Relaxed structures from a DFT study of S substituting for Al at the (101)[010] symmetric tilt grain boundary in θ-CuAl2

They can include metastable forms and reference structures, such as a clean host or a free molecule. Learned potentials proposed many of the starting structures, and made any amorphous part.

A periodic cell (Al111Cu56S), relaxed in r2SCAN with the first 28 atoms held:
168
Lattice="9.0021 -3.8423 0 6.0014 7.6847 0 0 0 26.5595" pbc="T T T"
Cu 6.043 -1.487 0
Al 4.078 0.1 0
Al 10.079 0.101 0
Al 1.006 0.968 0
Al 7.007 0.969 0
Cu 3.042 2.355 0
Cu 9.043 2.356 0
Al 7.079 3.943 0
Al 13.08 3.943 0
Al 4.006 4.811 0
Al 10.007 4.811 0
Cu 6.042 6.198 0
Al 8.067 -1.391 1.569
Al 5.066 2.451 1.569
Al 11.068 2.452 1.569
Al 8.067 6.294 1.569
Cu 8.968 -3.787 1.955
Cu 5.968 0.055 1.955
Cu 11.969 0.055 1.955
Cu 8.968 3.897 1.955
Cu 8.968 -3.787 24.604
Cu 5.968 0.055 24.604
Cu 11.969 0.055 24.604
Cu 8.968 3.897 24.604
Al 8.067 -1.391 24.991
Al 5.066 2.451 24.991
Al 11.068 2.452 24.991
Al 8.067 6.294 24.991
Al 2.1 1.59 2.366
Al 8.101 1.587 2.366
Al 5.101 5.429 2.368
Al 11.101 5.432 2.364
Al 3.966 0.081 3.504
Al 9.966 0.08 3.504
Al 6.969 3.919 3.501
Al 12.968 3.925 3.499
Cu 9.004 -2.256 3.815
Cu 6.002 1.587 3.812
Cu 12.001 1.586 3.812
Cu 9.002 5.43 3.808
Al 6.96 -0.76 4.171
Al 3.957 3.08 4.171
Al 9.956 3.082 4.173
Al 6.963 6.926 4.171
Al 5.057 5.43 5.349
Al 2.051 1.586 5.367
Al 8.05 1.59 5.357
Al 11.049 5.431 5.359
Cu 3.007 -0.761 5.697
Cu 9.005 -0.764 5.702
Cu 6.001 3.081 5.694
Cu 12.008 3.085 5.688
Al 8.06 -3.11 6.04
Al 5.048 0.743 6.036
Al 11.059 0.74 6.041
Al 8.055 4.579 6.033
Al 6.952 -0.753 7.215
Al 3.96 3.082 7.245
Al 9.966 3.083 7.229
Al 6.972 6.919 7.229
Cu 3.004 0.749 7.578
Cu 9.009 0.748 7.558
Cu 6.011 4.579 7.563
Cu 12.016 4.583 7.563
Al 3.959 -1.61 7.902
Al 9.972 -1.595 7.913
Al 6.975 2.24 7.896
Al 12.976 2.235 7.882
Al 8.06 -3.106 9.086
Al 5.062 0.729 9.055
Al 11.063 0.752 9.088
Al 8.059 4.575 9.096
Cu 6.005 -1.606 9.443
Cu 6.002 6.07 9.443
Cu 9.022 2.219 9.455
Cu 2.998 2.253 9.486
Al 8.013 -0.088 9.73
Al 2.038 -0.093 9.77
Al 5.045 3.743 9.77
Al 11.03 3.759 9.752
Al 3.894 -1.605 10.912
Al 9.897 -1.565 10.898
Al 6.942 2.229 10.901
Al 12.901 2.27 10.896
Cu 6.026 -0.08 11.317
Cu 9.056 3.74 11.311
Cu 3.037 3.834 11.33
Cu 6.026 7.592 11.307
Al 7.002 -2.444 11.65
Al 4.144 1.558 11.577
Al 6.904 5.111 11.648
Al 9.958 1.329 11.723
Cu 8.989 -2.369 13.287
Al 5.129 -1.12 13.283
Al 1.611 -0.563 13.301
Al 7.946 -0.131 13.29
S 2.506 1.466 13.279
Cu 5.999 1.458 13.283
Cu 11.972 1.468 13.283
Al 8.067 2.794 13.281
Al 13.91 2.92 13.286
Al 10.965 3.687 13.306
Al 4.949 3.778 13.281
Cu 9.031 5.235 13.283
Al 9.955 1.323 14.849
Al 6.992 -2.451 14.919
Al 6.888 5.096 14.922
Al 4.139 1.56 14.986
Cu 6.023 -0.076 15.25
Cu 3.035 3.84 15.241
Cu 9.048 3.741 15.257
Cu 6.022 7.597 15.267
Al 3.887 -1.598 15.649
Al 9.897 -1.554 15.659
Al 6.941 2.234 15.658
Al 12.901 2.276 15.677
Al 2.032 -0.091 16.794
Al 8.014 -0.087 16.832
Al 5.043 3.751 16.796
Al 11.028 3.763 16.808
Cu 6.001 -1.601 17.121
Cu 9.019 2.223 17.112
Cu 2.997 2.257 17.08
Cu 6 6.075 17.129
Al 8.054 -3.103 17.48
Al 5.057 0.732 17.506
Al 11.058 0.756 17.48
Al 8.052 4.576 17.471
Al 3.958 -1.605 18.663
Al 9.97 -1.593 18.651
Al 6.977 2.246 18.67
Al 12.975 2.242 18.683
Cu 9.008 0.75 19.007
Cu 3.002 0.752 18.983
Cu 6.008 4.581 19.003
Cu 12.011 4.588 19
Al 3.959 3.088 19.322
Al 9.968 3.086 19.334
Al 6.97 6.925 19.334
Al 6.956 -0.755 19.35
Al 8.055 -3.108 20.524
Al 5.044 0.743 20.527
Al 11.057 0.744 20.523
Al 8.051 4.583 20.529
Cu 3.004 -0.757 20.866
Cu 9.005 -0.762 20.863
Cu 5.999 3.084 20.872
Cu 12.006 3.089 20.874
Al 2.043 1.585 21.191
Al 8.045 1.59 21.207
Al 5.047 5.431 21.212
Al 11.047 5.435 21.205
Al 6.962 -0.761 22.394
Al 3.955 3.084 22.389
Al 9.957 3.088 22.387
Al 6.96 6.928 22.386
Cu 9.004 -2.255 22.747
Cu 5.998 1.587 22.75
Cu 11.998 1.589 22.75
Cu 8.999 5.432 22.753
Al 3.965 0.079 23.061
Al 9.966 0.079 23.06
Al 6.965 3.922 23.068
Al 12.97 3.927 23.061
Al 2.098 1.589 24.196
Al 8.101 1.585 24.195
Al 5.097 5.431 24.198
Al 11.1 5.43 24.195

A periodic cell (Al111Cu56S), relaxed in r2SCAN with the first 28 atoms held:
168
Lattice="9.0021 -3.8423 0 6.0014 7.6847 0 0 0 26.5595" pbc="T T T"
Cu 6.043 -1.487 0
Al 4.078 0.1 0
Al 10.079 0.101 0
Al 1.006 0.968 0
Al 7.007 0.969 0
Cu 3.042 2.355 0
Cu 9.043 2.356 0
Al 7.079 3.943 0
Al 13.08 3.943 0
Al 4.006 4.811 0
Al 10.007 4.811 0
Cu 6.042 6.198 0
Al 8.067 -1.391 1.569
Al 5.066 2.451 1.569
Al 11.068 2.452 1.569
Al 8.067 6.294 1.569
Cu 8.968 -3.787 1.955
Cu 5.968 0.055 1.955
Cu 11.969 0.055 1.955
Cu 8.968 3.897 1.955
Cu 8.968 -3.787 24.604
Cu 5.968 0.055 24.604
Cu 11.969 0.055 24.604
Cu 8.968 3.897 24.604
Al 8.067 -1.391 24.991
Al 5.066 2.451 24.991
Al 11.068 2.452 24.991
Al 8.067 6.294 24.991
Al 2.101 1.59 2.366
Al 8.113 1.585 2.36
Al 5.107 5.43 2.361
Al 11.109 5.429 2.365
Al 3.973 0.088 3.498
Al 9.974 0.085 3.512
Al 6.978 3.929 3.495
Al 12.98 3.927 3.505
Cu 9.011 -2.25 3.814
Cu 6.017 1.595 3.799
Cu 12.015 1.591 3.808
Cu 9.013 5.434 3.807
Al 6.976 -0.75 4.174
Al 3.973 3.086 4.174
Al 9.974 3.089 4.17
Al 6.977 6.936 4.168
Al 5.067 5.431 5.348
Al 2.066 1.597 5.37
Al 8.076 1.581 5.358
Al 11.064 5.433 5.355
Cu 3.023 -0.753 5.69
Cu 9.025 -0.761 5.711
Cu 6.04 3.082 5.683
Cu 12.023 3.087 5.69
Al 8.075 -3.098 6.045
Al 11.069 0.741 6.033
Al 5.061 0.752 6.01
Al 8.092 4.581 6.033
Al 6.955 -0.753 7.191
Al 4.001 3.094 7.201
Al 9.987 3.073 7.233
Al 7.007 6.932 7.218
Cu 6.054 4.604 7.539
Cu 9.043 0.732 7.594
Cu 3.042 0.756 7.575
Cu 12.029 4.591 7.563
Al 3.977 -1.595 7.904
Al 10.009 -1.605 7.926
Al 7.002 2.25 7.89
Al 13.016 2.259 7.881
Al 8.09 -3.106 9.089
Al 5.079 0.752 9.053
Al 11.142 0.764 9.082
Al 8.075 4.587 9.102
Cu 3.064 2.296 9.435
Cu 6.065 6.095 9.436
Cu 6.043 -1.615 9.46
Cu 9.037 2.229 9.474
Al 8.007 -0.093 9.718
Al 5.13 3.751 9.691
Al 11.044 3.75 9.739
Al 1.998 0.034 9.785
Al 3.875 -1.585 10.893
Al 6.923 2.228 10.92
Al 12.969 2.246 10.86
Cu 5.969 -0.076 11.284
Cu 3.272 3.799 11.321
Cu 9.033 3.785 11.336
Cu 6.014 7.583 11.326
Al 3.948 1.356 11.635
Al 10.196 1.588 11.639
Al 6.769 -2.679 11.681
Al 6.927 5.186 11.702
S 9.165 -0.586 11.775
Al 2.144 2.675 13.144
Al 1.883 -0.137 13.242
Cu 8.879 -2.425 13.296
Al 5.06 -1.032 13.277
Cu 5.981 1.426 13.268
Cu 11.992 1.437 13.298
Al 8.024 2.849 13.311
Al 14.055 2.774 13.282
Cu 8.97 5.327 13.286
Al 4.977 3.693 13.423
Al 10.908 3.713 13.478
Al 7.954 -0.035 13.778
Al 6.913 -2.488 14.911
Al 3.941 1.341 14.89
Al 9.958 1.42 14.908
Al 6.943 5.239 14.874
Cu 2.993 3.725 15.209
Cu 5.964 -0.07 15.298
Cu 8.991 3.81 15.283
Cu 6.001 7.604 15.263
Al 3.887 -1.585 15.646
Al 9.877 -1.582 15.575
Al 12.872 2.236 15.632
Al 6.869 2.255 15.674
Al 1.996 -0.091 16.788
Al 8.012 -0.095 16.813
Al 11.01 3.747 16.789
Al 4.989 3.751 16.793
Cu 5.98 -1.606 17.127
Cu 2.956 2.237 17.098
Cu 8.971 2.247 17.119
Cu 5.966 6.072 17.116
Al 11.01 0.732 17.449
Al 8.027 -3.096 17.469
Al 5.011 0.749 17.502
Al 8.02 4.603 17.489
Al 3.934 -1.602 18.67
Al 9.933 -1.6 18.659
Al 6.936 2.239 18.668
Al 12.924 2.23 18.652
Cu 2.97 0.743 18.987
Cu 8.981 0.743 18.998
Cu 5.967 4.582 18.995
Cu 11.981 4.579 18.993
Al 6.937 -0.759 19.343
Al 3.93 3.078 19.331
Al 9.934 3.085 19.337
Al 6.933 6.925 19.333
Al 8.026 -3.101 20.525
Al 5.024 0.736 20.522
Al 11.027 0.741 20.524
Al 8.024 4.584 20.524
Cu 2.975 -0.758 20.871
Cu 8.986 -0.76 20.871
Cu 5.983 3.083 20.87
Cu 11.981 3.082 20.866
Al 2.029 1.589 21.196
Al 8.028 1.585 21.201
Al 5.025 5.429 21.199
Al 11.03 5.433 21.2
Al 6.944 -0.763 22.389
Al 3.945 3.078 22.39
Al 9.947 3.081 22.39
Al 6.942 6.922 22.389
Cu 5.987 1.585 22.749
Cu 11.99 1.585 22.749
Cu 8.988 -2.255 22.752
Cu 8.989 5.43 22.753
Al 3.958 0.078 23.061
Al 9.955 0.082 23.065
Al 6.956 3.919 23.063
Al 12.957 3.918 23.061
Al 2.091 1.59 24.196
Al 8.09 1.589 24.195
Al 5.093 5.429 24.192
Al 11.098 5.429 24.197

A periodic cell (Al111Cu56S), relaxed in r2SCAN with the first 28 atoms held:
168
Lattice="9.0021 -3.8423 0 6.0014 7.6847 0 0 0 26.5595" pbc="T T T"
Cu 6.043 -1.487 0
Al 4.078 0.1 0
Al 10.079 0.101 0
Al 1.006 0.968 0
Al 7.007 0.969 0
Cu 3.042 2.355 0
Cu 9.043 2.356 0
Al 7.079 3.943 0
Al 13.08 3.943 0
Al 4.006 4.811 0
Al 10.007 4.811 0
Cu 6.042 6.198 0
Al 8.067 -1.391 1.569
Al 5.066 2.451 1.569
Al 11.068 2.452 1.569
Al 8.067 6.294 1.569
Cu 8.968 -3.787 1.955
Cu 5.968 0.055 1.955
Cu 11.969 0.055 1.955
Cu 8.968 3.897 1.955
Cu 8.968 -3.787 24.604
Cu 5.968 0.055 24.604
Cu 11.969 0.055 24.604
Cu 8.968 3.897 24.604
Al 8.067 -1.391 24.991
Al 5.066 2.451 24.991
Al 11.068 2.452 24.991
Al 8.067 6.294 24.991
Al 2.103 1.585 2.365
Al 8.1 1.588 2.369
Al 5.105 5.425 2.367
Al 11.102 5.428 2.369
Al 3.964 0.073 3.513
Al 9.967 0.078 3.503
Al 6.967 3.916 3.506
Al 12.968 3.916 3.493
Cu 9.001 -2.255 3.805
Cu 5.997 1.582 3.817
Cu 12.007 1.582 3.809
Cu 8.999 5.419 3.817
Al 6.952 -0.769 4.183
Al 3.951 3.071 4.178
Al 9.962 3.074 4.162
Al 6.958 6.922 4.17
Al 2.048 1.576 5.366
Al 8.057 1.575 5.356
Al 5.046 5.419 5.369
Al 11.049 5.424 5.381
Cu 2.99 -0.779 5.707
Cu 8.998 -0.77 5.697
Cu 6.009 3.065 5.705
Cu 12.002 3.076 5.692
Al 8.026 -3.104 6.017
Al 5.065 0.701 6.04
Al 11.067 0.721 6.023
Al 8.057 4.563 6.059
Al 3.975 3.058 7.234
Al 9.965 3.052 7.24
Al 6.948 6.943 7.239
Al 6.993 -0.762 7.322
Cu 9.042 0.747 7.548
Cu 3.019 0.733 7.577
Cu 6.014 4.58 7.572
Cu 11.986 4.571 7.586
Al 3.938 -1.636 7.925
Al 9.964 -1.619 7.883
Al 6.968 2.212 7.899
Al 12.992 2.256 7.892
Al 11.107 0.765 9.036
Al 8.045 -3.101 9.077
Al 5.045 0.705 9.111
Al 8.026 4.557 9.123
Cu 5.971 -1.658 9.488
Cu 2.988 2.238 9.47
Cu 8.962 2.185 9.485
Cu 6.014 6.095 9.462
Al 4.966 3.812 9.732
Al 2.069 -0.117 9.771
Al 11.004 3.711 9.793
S 8.399 0.199 10.839
Al 3.923 -1.615 10.939
Al 9.912 -1.618 10.874
Al 12.925 2.254 10.921
Al 6.775 2.406 10.985
Cu 6.098 -0.07 11.317
Cu 3.013 3.789 11.326
Cu 9.003 3.792 11.341
Cu 6.045 7.647 11.318
Al 6.842 -2.605 11.731
Al 3.98 1.391 11.713
Al 6.971 5.279 11.73
Al 10.102 1.591 11.774
Cu 8.958 -2.353 13.278
Al 5.061 -0.971 13.295
Al 11.027 -1 13.282
Al 1.938 -0.089 13.334
Cu 5.983 1.478 13.313
Cu 12.012 1.478 13.32
Al 8.021 2.879 13.315
Al 14.058 2.85 13.294
Al 4.956 3.736 13.291
Cu 8.997 5.353 13.3
Al 7.983 -0.08 13.499
Al 10.956 3.761 13.481
Al 6.964 -2.447 14.894
Al 3.957 1.397 14.876
Al 9.944 1.38 14.854
Al 6.965 5.249 14.878
Cu 6.028 -0.044 15.285
Cu 3.046 3.78 15.255
Cu 9.04 3.808 15.27
Cu 6.044 7.644 15.259
Al 3.923 -1.572 15.659
Al 9.922 -1.584 15.66
Al 6.903 2.275 15.682
Al 12.918 2.267 15.656
Al 2.048 -0.071 16.8
Al 8.05 -0.082 16.794
Al 5.041 3.775 16.801
Al 11.05 3.774 16.795
Cu 6.012 -1.582 17.126
Cu 3.018 2.256 17.116
Cu 9.017 2.255 17.103
Cu 6.015 6.105 17.111
Al 8.054 -3.081 17.48
Al 5.053 0.763 17.495
Al 11.055 0.758 17.465
Al 8.057 4.609 17.481
Al 3.967 -1.587 18.666
Al 9.973 -1.587 18.661
Al 6.977 2.26 18.665
Al 12.971 2.259 18.664
Cu 3.009 0.757 18.998
Cu 9.013 0.757 18.988
Cu 6.01 4.605 18.994
Cu 12.008 4.598 18.998
Al 6.968 -0.742 19.337
Al 3.969 3.099 19.336
Al 9.963 3.1 19.334
Al 6.966 6.943 19.338
Al 8.049 -3.091 20.528
Al 5.052 0.748 20.525
Al 11.052 0.75 20.523
Al 8.051 4.592 20.527
Cu 3.003 -0.75 20.872
Cu 9.01 -0.75 20.866
Cu 6.004 3.094 20.868
Cu 12.004 3.092 20.871
Al 2.046 1.596 21.203
Al 8.046 1.595 21.195
Al 5.045 5.438 21.201
Al 11.045 5.438 21.202
Al 6.963 -0.749 22.387
Al 3.961 3.089 22.388
Al 9.959 3.09 22.387
Al 6.958 6.933 22.387
Cu 9 -2.247 22.753
Cu 6 1.593 22.75
Cu 12.001 1.592 22.751
Cu 9 5.437 22.755
Al 3.966 0.087 23.063
Al 9.966 0.086 23.063
Al 6.964 3.93 23.064
Al 12.967 3.926 23.065
Al 2.098 1.59 24.197
Al 8.098 1.59 24.195
Al 5.098 5.43 24.197
Al 11.102 5.43 24.196

A periodic cell (Al111Cu56S), relaxed in r2SCAN with the first 28 atoms held:
168
Lattice="9.0021 -3.8423 0 6.0014 7.6847 0 0 0 26.5595" pbc="T T T"
Cu 6.043 -1.487 0
Al 4.078 0.1 0
Al 10.079 0.101 0
Al 1.006 0.968 0
Al 7.007 0.969 0
Cu 3.042 2.355 0
Cu 9.043 2.356 0
Al 7.079 3.943 0
Al 13.08 3.943 0
Al 4.006 4.811 0
Al 10.007 4.811 0
Cu 6.042 6.198 0
Al 8.067 -1.391 1.569
Al 5.066 2.451 1.569
Al 11.068 2.452 1.569
Al 8.067 6.294 1.569
Cu 8.968 -3.787 1.955
Cu 5.968 0.055 1.955
Cu 11.969 0.055 1.955
Cu 8.968 3.897 1.955
Cu 8.968 -3.787 24.604
Cu 5.968 0.055 24.604
Cu 11.969 0.055 24.604
Cu 8.968 3.897 24.604
Al 8.067 -1.391 24.991
Al 5.066 2.451 24.991
Al 11.068 2.452 24.991
Al 8.067 6.294 24.991
Al 2.091 1.592 2.364
Al 8.098 1.588 2.366
Al 5.095 5.433 2.363
Al 11.099 5.432 2.365
Al 3.96 0.083 3.492
Al 9.96 0.077 3.498
Al 6.958 3.921 3.489
Al 12.962 3.918 3.496
Cu 8.992 -2.256 3.808
Cu 5.995 1.587 3.804
Cu 11.993 1.584 3.806
Cu 8.993 5.433 3.805
Al 6.946 -0.763 4.171
Al 3.948 3.08 4.167
Al 9.947 3.081 4.171
Al 6.947 6.925 4.17
Al 2.037 1.587 5.35
Al 8.035 1.584 5.353
Al 5.029 5.435 5.351
Al 11.039 5.423 5.353
Cu 2.996 -0.756 5.681
Cu 8.99 -0.766 5.695
Cu 5.988 3.082 5.681
Cu 11.983 3.075 5.685
Al 8.034 -3.114 6.03
Al 5.052 0.732 6.031
Al 11.034 0.733 6.034
Al 8.028 4.589 6.025
Al 6.953 -0.776 7.236
Al 3.936 3.081 7.217
Al 9.929 3.082 7.206
Al 6.956 6.923 7.229
Cu 5.964 4.601 7.537
Cu 3.002 0.734 7.556
Cu 8.993 0.745 7.566
Cu 11.992 4.56 7.564
Al 3.96 -1.607 7.879
Al 9.963 -1.611 7.89
Al 6.934 2.249 7.882
Al 12.902 2.2 7.901
Al 8.009 4.614 9.024
Al 8.036 -3.096 9.091
Al 5.052 0.72 9.082
Al 10.969 0.731 9.223
Cu 5.989 -1.631 9.447
Cu 3.006 2.227 9.435
Cu 8.952 2.269 9.416
Cu 5.964 6.079 9.442
Al 5.054 3.719 9.719
Al 10.985 3.718 9.747
Al 2.014 -0.095 9.758
Al 8.06 -0.11 9.759
Al 3.903 -1.582 10.896
Al 9.931 -1.625 10.906
Al 6.907 2.228 10.884
Al 12.873 2.191 10.895
Cu 8.927 3.864 11.214
Cu 6.054 -0.095 11.312
Cu 3.148 3.688 11.332
Cu 6.017 7.593 11.31
Al 6.939 -2.491 11.677
Al 3.97 1.314 11.66
Al 6.892 5.245 11.709
S 9.474 1.19 12.952
Al 7.746 -0.306 13.224
Cu 11.947 1.461 13.248
Cu 9.015 -2.396 13.272
Al 4.965 -0.935 13.295
Al 1.943 -0.164 13.314
Cu 5.974 1.481 13.28
Al 2.151 2.692 13.282
Al 13.94 2.918 13.281
Al 7.932 2.992 13.26
Al 4.916 3.721 13.348
Cu 9.009 5.272 13.255
Al 11.103 3.879 13.694
Al 7.065 -2.389 14.939
Al 3.991 1.356 14.925
Al 6.94 5.237 14.872
Al 10.135 1.503 15.122
Cu 6.065 7.602 15.248
Cu 6.098 -0.046 15.25
Cu 3.07 3.75 15.267
Cu 9.029 3.833 15.286
Al 3.942 -1.562 15.691
Al 9.961 -1.6 15.66
Al 12.933 2.235 15.67
Al 6.937 2.273 15.653
Al 2.056 -0.078 16.813
Al 8.095 -0.092 16.814
Al 5.079 3.749 16.799
Al 11.074 3.786 16.804
Cu 6.043 -1.572 17.135
Cu 3.052 2.231 17.14
Cu 9.019 2.275 17.143
Cu 6.025 6.095 17.122
Al 8.078 -3.088 17.478
Al 5.093 0.754 17.494
Al 8.068 4.624 17.494
Al 11.11 0.718 17.555
Al 3.998 -1.586 18.681
Al 9.99 -1.604 18.67
Al 6.993 2.26 18.673
Al 13.003 2.265 18.677
Cu 3.031 0.748 19.017
Cu 9.035 0.755 19.008
Cu 6.024 4.601 19.003
Cu 12.034 4.6 19.004
Al 6.99 -0.738 19.349
Al 6.986 6.936 19.341
Al 3.997 3.084 19.351
Al 9.98 3.107 19.351
Al 8.068 -3.097 20.537
Al 5.07 0.746 20.537
Al 11.07 0.747 20.537
Al 8.065 4.594 20.536
Cu 3.02 -0.753 20.88
Cu 9.025 -0.757 20.875
Cu 6.024 3.093 20.876
Cu 12.022 3.093 20.874
Al 2.061 1.592 21.216
Al 8.061 1.589 21.206
Al 5.063 5.439 21.209
Al 11.061 5.434 21.212
Al 6.972 -0.751 22.39
Al 3.974 3.09 22.395
Al 9.973 3.093 22.391
Al 6.971 6.932 22.394
Cu 9.009 -2.249 22.758
Cu 6.012 1.593 22.756
Cu 12.012 1.592 22.752
Cu 9.011 5.437 22.759
Al 3.973 0.088 23.067
Al 9.973 0.085 23.067
Al 6.968 3.933 23.07
Al 12.973 3.928 23.07
Al 2.106 1.587 24.201
Al 8.107 1.587 24.199
Al 5.104 5.429 24.201
Al 11.107 5.429 24.201

A periodic cell (Al111Cu56S), relaxed in r2SCAN with the first 28 atoms held:
168
Lattice="9.0021 -3.8423 0 6.0014 7.6847 0 0 0 26.5595" pbc="T T T"
Cu 6.043 -1.487 0
Al 4.078 0.1 0
Al 10.079 0.101 0
Al 1.006 0.968 0
Al 7.007 0.969 0
Cu 3.042 2.355 0
Cu 9.043 2.356 0
Al 7.079 3.943 0
Al 13.08 3.943 0
Al 4.006 4.811 0
Al 10.007 4.811 0
Cu 6.042 6.198 0
Al 8.067 -1.391 1.569
Al 5.066 2.451 1.569
Al 11.068 2.452 1.569
Al 8.067 6.294 1.569
Cu 8.968 -3.787 1.955
Cu 5.968 0.055 1.955
Cu 11.969 0.055 1.955
Cu 8.968 3.897 1.955
Cu 8.968 -3.787 24.604
Cu 5.968 0.055 24.604
Cu 11.969 0.055 24.604
Cu 8.968 3.897 24.604
Al 8.067 -1.391 24.991
Al 5.066 2.451 24.991
Al 11.068 2.452 24.991
Al 8.067 6.294 24.991
Al 2.099 1.59 2.364
Al 8.099 1.591 2.364
Al 5.098 5.431 2.365
Al 11.102 5.43 2.366
Al 3.964 0.081 3.497
Al 9.965 0.084 3.497
Al 6.962 3.925 3.497
Al 12.967 3.919 3.498
Cu 8.999 -2.252 3.805
Cu 6.002 1.59 3.812
Cu 12.001 1.587 3.809
Cu 8.997 5.432 3.804
Al 6.956 -0.758 4.173
Al 3.959 3.087 4.172
Al 9.956 3.084 4.17
Al 6.952 6.926 4.172
Al 2.049 1.592 5.354
Al 8.051 1.59 5.363
Al 5.046 5.437 5.363
Al 11.043 5.429 5.351
Cu 2.997 -0.761 5.686
Cu 9.008 -0.76 5.69
Cu 6.003 3.088 5.694
Cu 11.998 3.081 5.689
Al 8.045 -3.103 6.025
Al 5.048 0.742 6.032
Al 11.052 0.74 6.035
Al 8.053 4.583 6.032
Al 6.964 -0.753 7.214
Al 3.963 3.092 7.224
Al 9.958 3.082 7.233
Al 6.959 6.934 7.224
Cu 3.004 0.745 7.555
Cu 9.008 0.749 7.563
Cu 6.008 4.595 7.564
Cu 12.003 4.586 7.553
Al 3.956 -1.606 7.892
Al 9.969 -1.596 7.902
Al 12.963 2.243 7.897
Al 6.977 2.253 7.9
Al 8.056 -3.106 9.073
Al 5.051 0.74 9.052
Al 11.05 0.735 9.095
Al 8.055 4.594 9.098
Cu 6.012 -1.608 9.429
Cu 3.026 2.248 9.435
Cu 6.014 6.091 9.449
Cu 9.011 2.233 9.472
Al 8.052 -0.113 9.749
Al 2.051 -0.082 9.753
Al 5.049 3.765 9.757
Al 11.051 3.754 9.761
Al 3.916 -1.589 10.919
Al 9.959 -1.605 10.893
Al 6.889 2.258 10.881
Al 12.936 2.268 10.91
Cu 5.988 -0.072 11.254
Cu 3.072 3.781 11.317
Cu 9.041 3.794 11.307
Cu 6.067 7.633 11.314
Al 6.969 -2.481 11.656
Al 4.005 1.394 11.665
Al 10.06 1.473 11.662
Al 6.997 5.269 11.69
Cu 9.015 -2.35 13.281
Al 5.204 -1.104 13.284
Al 11.142 -1.068 13.282
Al 1.965 -0.114 13.301
S 8.629 0.602 13.283
Cu 6.039 1.386 13.286
Cu 12.047 1.478 13.284
Al 14.08 2.857 13.281
Al 7.936 2.984 13.282
Al 5.016 3.71 13.282
Al 10.941 3.706 13.284
Cu 9.045 5.345 13.283
Al 6.981 -2.468 14.915
Al 3.996 1.382 14.901
Al 10.059 1.468 14.903
Al 6.992 5.263 14.876
Cu 3.07 3.779 15.249
Cu 5.986 -0.073 15.316
Cu 9.04 3.794 15.259
Cu 6.062 7.631 15.252
Al 3.918 -1.589 15.646
Al 12.935 2.27 15.649
Al 9.955 -1.605 15.668
Al 6.887 2.257 15.685
Al 2.05 -0.08 16.805
Al 8.049 -0.119 16.812
Al 5.047 3.765 16.806
Al 11.05 3.756 16.802
Cu 6.011 -1.61 17.139
Cu 3.025 2.246 17.128
Cu 9.011 2.231 17.092
Cu 6.014 6.089 17.114
Al 8.054 -3.106 17.493
Al 5.047 0.737 17.516
Al 11.047 0.73 17.468
Al 8.055 4.593 17.468
Al 3.96 -1.607 18.674
Al 9.968 -1.599 18.664
Al 12.967 2.24 18.667
Al 6.977 2.251 18.664
Cu 3.003 0.742 19.005
Cu 9.008 0.747 18.997
Cu 6.009 4.595 18.999
Cu 12.005 4.581 19.01
Al 6.968 -0.755 19.347
Al 3.97 3.085 19.339
Al 9.959 3.083 19.331
Al 6.963 6.932 19.337
Al 8.044 -3.101 20.538
Al 5.05 0.738 20.529
Al 11.05 0.739 20.527
Al 8.053 4.583 20.528
Cu 3 -0.758 20.877
Cu 9.009 -0.76 20.873
Cu 6.006 3.087 20.868
Cu 11.999 3.081 20.876
Al 2.048 1.592 21.206
Al 8.046 1.586 21.198
Al 5.045 5.433 21.2
Al 11.043 5.429 21.211
Al 6.96 -0.757 22.388
Al 3.965 3.085 22.393
Al 9.957 3.084 22.392
Al 6.955 6.93 22.387
Cu 6.003 1.589 22.749
Cu 8.999 -2.252 22.757
Cu 12.001 1.585 22.752
Cu 8.996 5.433 22.757
Al 3.969 0.084 23.062
Al 9.964 0.082 23.066
Al 6.964 3.923 23.066
Al 12.966 3.92 23.068
Al 2.1 1.589 24.198
Al 8.098 1.588 24.198
Al 5.101 5.426 24.197
Al 11.101 5.431 24.197
